Relaxed structures from a DFT study of these cases:
- bulk polar (Pca21) Hf0.5Zr0.5O2; ordered alloy, stress-free
- bulk rock-salt TiN; stress-free
- a shorted capacitor of polar (Pca21) Hf0.5Zr0.5O2 (001) between Ti-ended TiN(111) electrodes; 8 cation planes thick, ordered alloy, rock-salt TiN strained to fit the film, abrupt single-domain model

They can include metastable forms, forms that only their symmetry keeps from distorting, and reference structures, such as a clean host or a free molecule. Many lattices were held, and may come from another functional. Learned potentials proposed many of the starting structures, and made any amorphous part.

A periodic stack of film and electrode (24 Hf, 30 N, 95 O, 40 Ti and 24 Zr atoms), relaxed in r2SCAN+rVV10 with its third lattice vector free:
213
Lattice="5.2453 0 0 0.0046 15.1053 0 0.9045 -7.7172 29.9227" pbc="T T T"
Zr 2.617 12.48 0.045
O 0.843 1.427 0.719
O 3.501 5.871 0.684
O 0.877 6.479 0.741
O 3.472 0.762 0.815
O 3.522 10.888 0.818
O 0.883 11.446 0.758
O 4.105 3.415 1.031
O 1.474 3.846 1.048
O 4.129 8.469 1.117
O 1.484 13.879 1.086
O 1.485 8.861 1.208
O 4.159 13.522 1.173
Hf 0.206 2.442 2.4
Zr 2.833 4.821 2.384
Zr 2.844 -0.229 2.486
Hf 0.248 7.489 2.461
Zr 2.857 9.834 2.498
Hf 0.23 12.505 2.453
O 1.934 1.446 3.192
O 4.598 5.822 3.19
O 1.971 6.479 3.207
O 1.987 11.526 3.209
O 4.584 0.809 3.257
O 4.626 10.85 3.26
O 3.875 3.454 3.638
O 1.239 3.807 3.651
O 3.919 8.46 3.71
O 1.273 8.84 3.746
O 3.905 13.503 3.723
O 1.248 13.874 3.699
Zr 2.515 2.437 4.947
Hf 5.139 4.785 4.941
Hf 5.132 -0.247 5.004
Zr 2.527 7.465 4.998
Hf 5.153 9.819 5.011
Zr 2.526 12.501 4.998
O 3.377 0.74 5.71
O 0.764 1.421 5.743
O 3.398 5.767 5.694
O 0.768 6.45 5.735
O 3.393 10.795 5.715
O 0.778 11.481 5.766
O 1.451 -1.245 6.239
O 4.107 3.409 6.201
O 1.457 3.793 6.21
O 4.108 8.447 6.262
O 1.469 8.825 6.273
O 4.097 13.472 6.261
Zr 2.839 -0.24 7.507
Hf 5.454 2.435 7.497
Zr 2.842 4.784 7.487
Hf 0.24 7.48 7.516
Zr 2.854 9.843 7.529
Hf 0.242 12.534 7.527
O 1.949 1.43 8.218
O 4.603 5.804 8.245
O 1.98 6.482 8.247
O 2.003 11.549 8.241
O 4.617 10.855 8.277
O 3.916 3.407 8.719
O 1.271 3.798 8.738
O 3.915 -1.536 8.801
O 1.263 -1.216 8.796
O 3.926 8.472 8.792
O 1.281 8.846 8.8
Zr 2.561 2.378 10.012
Hf 5.173 4.787 9.999
Zr 2.544 7.476 10.047
Zr 2.527 -2.57 10.068
Hf 5.121 -0.254 10.075
Hf 5.155 9.82 10.052
O 0.742 1.451 10.71
O 3.417 0.735 10.835
O 3.432 5.795 10.757
O 0.803 6.444 10.823
O 3.416 10.813 10.786
O 0.794 11.491 10.776
O 4.121 3.44 11.229
O 1.449 -1.232 11.332
O 1.481 3.801 11.27
O 4.138 8.449 11.338
O 1.493 8.831 11.34
O 4.086 -1.631 11.357
Hf 5.474 2.464 12.502
Zr 2.867 4.785 12.527
Hf 5.493 -2.616 12.568
Hf 5.539 7.488 12.589
Zr 2.906 9.824 12.595
Zr 2.835 -0.301 12.699
O 1.927 1.463 13.134
O 4.666 10.774 13.349
O 2.011 11.506 13.328
O 4.629 5.829 13.358
O 1.998 6.45 13.387
O 4.517 0.894 13.509
O 3.967 3.445 13.715
O 1.2 -1.236 13.829
O 1.343 3.767 13.807
O 4 -1.755 13.873
O 4.016 8.414 13.889
O 1.39 8.847 13.895
Zr 2.617 2.219 14.941
Hf 5.217 4.73 15.028
Zr 2.461 -2.489 15.105
Hf 5.164 9.764 15.129
Hf 4.86 -0.282 15.163
Zr 2.566 7.479 15.169
O 3.851 -3.976 16.021
O 1.019 1.115 15.957
O 1.203 -3.957 16.069
O 3.939 3.597 16.122
O 1.278 6.037 16.068
O 3.917 6.113 16.104
O 1.014 -1.483 16.313
O 1.332 3.508 16.328
O 1.253 8.612 16.426
O 3.922 8.621 16.408
O 3.783 1.136 16.45
O 3.744 -1.509 16.573
Zr 2.27 -0.087 17.226
Hf 5.142 -2.922 17.414
Hf 5.163 2.493 17.415
Zr 2.613 4.833 17.417
Hf 5.25 7.2 17.374
Zr 2.605 9.93 17.532
O 0.816 -4.51 18.661
O 3.464 -3.265 18.678
O 0.899 1.157 18.678
O 3.45 2.84 18.655
O 0.787 -1.68 18.841
O 3.377 -0.175 18.937
Ti 4.285 4.378 19.919
Ti 4.305 -4.718 19.996
Ti 1.746 2.867 19.97
Ti 1.639 5.935 19.961
Ti 4.236 7.4 20.042
Ti 1.591 8.966 20.035
Ti 1.688 -3.187 20.066
Ti 4.259 -1.683 20.104
Ti 1.618 -0.176 20.131
Ti 4.248 1.34 20.063
N 5.182 2.858 21.098
N 2.538 4.386 21.101
N 5.145 5.896 21.071
N 2.483 7.426 21.085
N 5.112 8.91 21.148
N 2.534 -4.69 21.172
N 5.161 -3.182 21.167
N 2.515 -1.673 21.214
N 5.122 -0.169 21.202
N 2.526 1.352 21.169
Ti 0.794 1.358 22.344
Ti 3.408 2.88 22.308
Ti 0.763 4.385 22.266
Ti 3.393 5.886 22.272
Ti 0.775 7.397 22.309
Ti 3.378 8.909 22.327
Ti 0.745 -4.679 22.361
Ti 3.406 -3.181 22.373
Ti 0.789 -1.672 22.393
Ti 3.415 -0.155 22.372
N 1.666 2.867 23.544
N 4.285 4.383 23.519
N 1.644 5.893 23.533
N 4.266 -4.69 23.596
N 1.652 -3.183 23.605
N 4.276 -1.671 23.61
N 1.649 -0.15 23.61
N 4.279 1.358 23.575
N 4.257 7.405 23.552
N 1.637 8.915 23.57
Ti 2.528 4.396 24.748
Ti 5.15 -6.198 24.806
Ti 2.529 -4.689 24.833
Ti 2.542 1.347 24.826
Ti 5.145 2.859 24.793
Ti 5.118 5.898 24.759
Ti 2.514 7.402 24.792
Ti 5.139 -3.184 24.861
Ti 2.527 -1.66 24.855
Ti 5.152 -0.154 24.86
N 3.428 2.88 25.95
N 0.814 4.382 25.924
N 3.388 5.883 25.945
N 3.369 -6.199 26.011
N 0.798 -4.682 26.024
N 6.011 -1.652 26.05
N 3.398 -0.154 26.04
N 6.016 1.352 26.032
N 5.984 7.407 25.994
N 3.416 -3.196 26.075
Ti 1.702 2.874 27.049
Ti 4.323 4.378 27.015
Ti 1.653 5.905 27.046
Ti 4.315 -4.742 27.132
Ti 1.668 -3.152 27.113
Ti 4.184 7.388 27.112
Ti 1.573 -6.182 27.158
Ti 4.28 -1.678 27.157
Ti 1.674 -0.151 27.19
Ti 4.228 1.379 27.178
O 2.599 4.411 28.207
O 5.221 2.968 28.25
O 5.118 -6.355 28.406
O 5.038 5.895 28.425
O 2.36 7.34 28.384
O 2.381 1.425 28.492
Zr 3.478 -5.333 29.839
Hf 6.014 7.258 29.825
Hf 6.09 -2.826 29.882
Zr 3.448 -0.239 29.854
Hf 6.104 2.105 29.902
